Relaxed surfaces of SbCr2O6 (P42/mnm)

Miller indices refer to the conventional cell with roughly a = 4.5 Å, c = 9.0 Å. A slab's termination, or an adsorbate's site, needn't be the most stable one. Unless it was free, the lattice is the bulk crystal's, which may come from another functional.

A (110) slab (16 Cr, 48 O and 8 Sb atoms, net moment 40 μB), relaxed in r2SCAN:
72
Lattice="6.4009 0 0 0 9.0368 0 0 0 26.4107" pbc="T T F"
O 0 2.959 7.117
O 0 6.078 7.117
O 0 0 7.268
Cr 0 1.502 8.219
O 1.977 1.507 8.211
O 4.424 1.507 8.211
Cr 0 7.535 8.219
O 1.977 7.53 8.211
O 4.424 7.53 8.211
Sb 0 4.518 8.297
O 2.001 4.518 8.312
O 4.4 4.518 8.312
Sb 3.2 0 8.526
Cr 3.2 3.024 8.513
Cr 3.2 6.013 8.513
O 0 0 9.588
O 0 2.962 9.611
O 0 6.075 9.611
O 3.2 0 10.423
O 3.2 2.988 10.366
O 3.2 6.049 10.366
Sb 0 0 11.537
Cr 0 3.01 11.531
Cr 0 6.027 11.531
O 1.268 1.529 11.593
O 5.133 1.529 11.593
O 1.227 4.518 11.553
O 5.174 4.518 11.553
O 1.268 7.508 11.593
O 5.133 7.508 11.593
Cr 3.2 1.506 11.674
Sb 3.2 4.518 11.659
Cr 3.2 7.531 11.674
O 3.2 0 12.874
O 3.2 3.003 12.906
O 3.2 6.034 12.906
O 0 0 13.537
O 0 3.003 13.504
O 0 6.034 13.504
Cr 0 1.506 14.736
Cr 0 7.531 14.736
O 1.932 1.529 14.818
O 4.469 1.529 14.818
Sb 0 4.518 14.752
O 1.932 7.508 14.818
O 4.469 7.508 14.818
Sb 3.2 0 14.874
Cr 3.2 3.01 14.88
O 1.974 4.518 14.858
O 4.427 4.518 14.858
Cr 3.2 6.027 14.88
O 0 0 15.987
O 0 2.988 16.044
O 0 6.049 16.044
O 3.2 0 16.822
O 3.2 2.962 16.799
O 3.2 6.075 16.799
Sb 0 0 17.884
Cr 0 3.024 17.898
Cr 0 6.013 17.898
O 1.199 4.518 18.099
Sb 3.2 4.518 18.113
O 5.202 4.518 18.099
O 1.223 1.507 18.2
Cr 3.2 1.502 18.192
O 5.177 1.507 18.2
O 1.223 7.53 18.2
Cr 3.2 7.535 18.192
O 5.177 7.53 18.2
O 3.2 0 19.143
O 3.2 2.959 19.294
O 3.2 6.078 19.294

A (210) slab (24 Cr, 72 O and 12 Sb atoms, net moment 60 μB), relaxed in r2SCAN with the first 48 atoms held:
108
Lattice="9.0368 0 0 0 10.1206 0 0 0 27.0124" pbc="T T F"
O 1.527 2.848 11.188
O 7.51 2.848 11.188
O 4.518 2.889 11.202
O 0 7.471 11.441
O 2.991 7.484 11.4
O 6.045 7.484 11.4
Sb 0 4.048 11.588
Cr 3.015 4.048 11.588
Cr 6.022 4.048 11.588
O 0 0.626 11.735
O 2.991 0.612 11.776
O 6.045 0.612 11.776
O 1.527 5.248 11.988
O 4.518 5.207 11.974
O 7.51 5.248 11.988
Cr 1.503 7.084 12.6
Sb 4.518 7.084 12.6
Cr 7.534 7.084 12.6
O 1.527 8.921 13.212
O 7.51 8.921 13.212
O 4.518 8.962 13.226
O 2.991 3.436 13.425
O 6.045 3.436 13.425
O 0 3.422 13.466
Sb 0 0 13.612
Cr 3.015 0 13.612
Cr 6.022 0 13.612
O 0 6.698 13.759
O 2.991 6.685 13.8
O 6.045 6.685 13.8
O 1.527 1.2 14.012
O 4.518 1.159 13.999
O 7.51 1.2 14.012
Cr 1.503 3.036 14.624
Sb 4.518 3.036 14.624
Cr 7.534 3.036 14.624
O 1.527 4.873 15.237
O 7.51 4.873 15.237
O 4.518 4.914 15.25
O 2.991 9.509 15.449
O 6.045 9.509 15.449
O 0 9.495 15.49
Sb 0 6.072 15.636
Cr 3.015 6.072 15.636
Cr 6.022 6.072 15.636
O 0 2.65 15.783
O 2.991 2.636 15.824
O 6.045 2.636 15.824
O 1.553 0.948 6.946
O 7.484 0.948 6.946
O 4.518 1.073 7.007
O 2.926 5.486 7.407
O 6.111 5.486 7.407
O 0 5.466 7.465
Sb 0 1.932 7.553
Cr 3.043 1.947 7.598
Cr 5.994 1.947 7.598
O 1.516 3.257 7.78
O 7.521 3.257 7.78
O 4.518 3.233 7.852
Cr 1.489 5.056 8.393
Cr 7.548 5.056 8.393
Sb 4.518 5.076 8.538
O 1.506 6.988 9.007
O 7.53 6.988 9.007
O 4.518 7.002 9.078
O 0 1.433 9.407
O 3.006 1.408 9.362
O 6.031 1.408 9.362
Sb 0 8.064 9.636
Cr 3.013 8.074 9.634
Cr 6.024 8.074 9.634
O 0 4.686 9.693
O 2.973 4.672 9.758
O 6.064 4.672 9.758
O 1.502 9.325 9.81
O 7.534 9.325 9.81
O 4.518 9.294 9.852
Cr 1.492 1.032 10.583
Sb 4.518 1.009 10.608
Cr 7.544 1.032 10.583
O 4.518 7.211 16.015
O 1.524 7.266 16.034
O 7.513 7.266 16.034
Cr 1.484 9.02 16.715
Cr 7.552 9.02 16.715
Sb 4.518 9.084 16.685
O 1.504 0.8 17.432
O 4.518 0.846 17.395
O 7.532 0.8 17.432
O 0 5.395 17.472
O 2.989 5.475 17.488
O 6.047 5.475 17.488
Sb 0 2.033 17.574
Cr 3.021 2.027 17.597
Cr 6.015 2.027 17.597
O 0 8.721 17.734
O 2.934 8.698 17.805
O 6.103 8.698 17.805
O 4.518 3.111 18.223
O 1.49 3.119 18.313
O 7.547 3.119 18.313
Cr 1.484 4.984 18.743
Sb 4.518 5.001 18.72
Cr 7.553 4.984 18.743
O 0 5.058 19.77
O 2.977 4.953 19.895
O 6.06 4.953 19.895

A (100) slab (12 Cr, 36 O and 6 Sb atoms, net moment 30 μB), relaxed in r2SCAN:
54
Lattice="4.5261 0 0 0 9.0368 0 0 0 27.3838" pbc="T T F"
O 1.542 2.961 7.033
O 1.542 6.076 7.033
O 1.622 0 7.153
Sb 2.184 4.518 8.011
Cr 2.139 1.489 8.054
Cr 2.139 7.548 8.054
O 3.204 0 8.842
O 3.239 2.989 8.805
O 3.239 6.048 8.805
O 0.894 1.517 9.402
O 0.88 4.518 9.43
O 0.894 7.52 9.402
Sb 4.47 0 10.324
Cr 4.502 3.025 10.282
Cr 4.502 6.012 10.282
O 3.612 4.518 11.113
O 3.584 1.54 11.162
O 3.584 7.496 11.162
O 1.356 0 11.696
O 1.332 2.995 11.677
O 1.332 6.041 11.677
Cr 2.232 1.506 12.564
Sb 2.234 4.518 12.555
Cr 2.232 7.531 12.564
O 3.117 0 13.403
O 3.143 2.996 13.439
O 3.143 6.041 13.439
O 0.88 1.523 13.945
O 0.88 7.514 13.945
O 0.854 4.518 13.981
Sb 4.497 0 14.829
Cr 4.495 3.012 14.819
Cr 4.495 6.024 14.819
O 3.595 1.523 15.706
O 3.619 4.518 15.688
O 3.595 7.514 15.706
O 1.321 2.978 16.222
O 1.321 6.059 16.222
O 1.349 0 16.271
Cr 2.239 1.493 17.102
Sb 2.207 4.518 17.06
Cr 2.239 7.543 17.102
O 3.143 0 17.954
O 3.157 3.002 17.981
O 3.157 6.035 17.981
O 0.941 4.518 18.542
O 0.976 1.53 18.579
O 0.976 7.507 18.579
Cr 4.402 3.029 19.33
Cr 4.402 6.008 19.33
Sb 4.447 0 19.372
O 3.885 4.518 20.231
O 3.805 1.557 20.351
O 3.805 7.479 20.351

A (101) slab (12 Cr, 36 O and 6 Sb atoms, net moment 30 μB), relaxed in r2SCAN:
54
Lattice="4.5261 0 0 0 10.1069 0 0 0 25.3406" pbc="T T F"
O 1.684 1.929 7.008
O 0.58 6.983 7.008
O 3.481 4.032 7.167
O 3.308 9.085 7.167
Cr 2.284 0.341 7.555
Cr 4.505 5.395 7.555
Sb 2.35 3.052 8.528
O 1.281 4.767 8.535
Sb 4.439 8.106 8.528
O 0.982 9.821 8.535
O 3.342 1.339 8.674
O 3.447 6.392 8.674
O 0.96 2.403 9.806
O 1.303 7.457 9.806
Cr 0.052 0.681 10.025
O 3.209 4.026 10.005
Cr 2.211 5.734 10.025
O 3.58 9.08 10.005
O 1.367 0.03 11.212
O 0.896 5.083 11.212
Cr 0.02 3.355 11.3
Cr 2.243 8.408 11.3
O 3.657 1.644 11.391
O 3.132 6.697 11.391
O 1.358 2.751 12.576
O 0.905 7.804 12.576
Sb 2.263 1 12.67
Sb 0 6.053 12.67
O 3.621 4.302 12.765
O 3.168 9.356 12.765
O 0.869 0.355 13.95
O 1.394 5.409 13.95
Cr 2.283 3.698 14.041
Cr 4.506 8.752 14.041
O 3.159 1.97 14.129
O 3.63 7.023 14.129
Cr 4.474 1.319 15.315
O 0.946 3.027 15.336
Cr 2.315 6.372 15.315
O 1.317 8.08 15.336
O 3.223 4.65 15.535
O 3.566 9.703 15.535
O 1.184 0.661 16.667
O 1.079 5.714 16.667
O 3.544 2.285 16.806
Sb 0.087 4 16.812
O 3.245 7.339 16.806
Sb 2.176 9.054 16.812
Cr 2.242 1.658 17.786
Cr 0.021 6.712 17.786
O 1.218 3.021 18.174
O 1.045 8.075 18.174
O 2.843 0.07 18.333
O 3.947 5.123 18.333
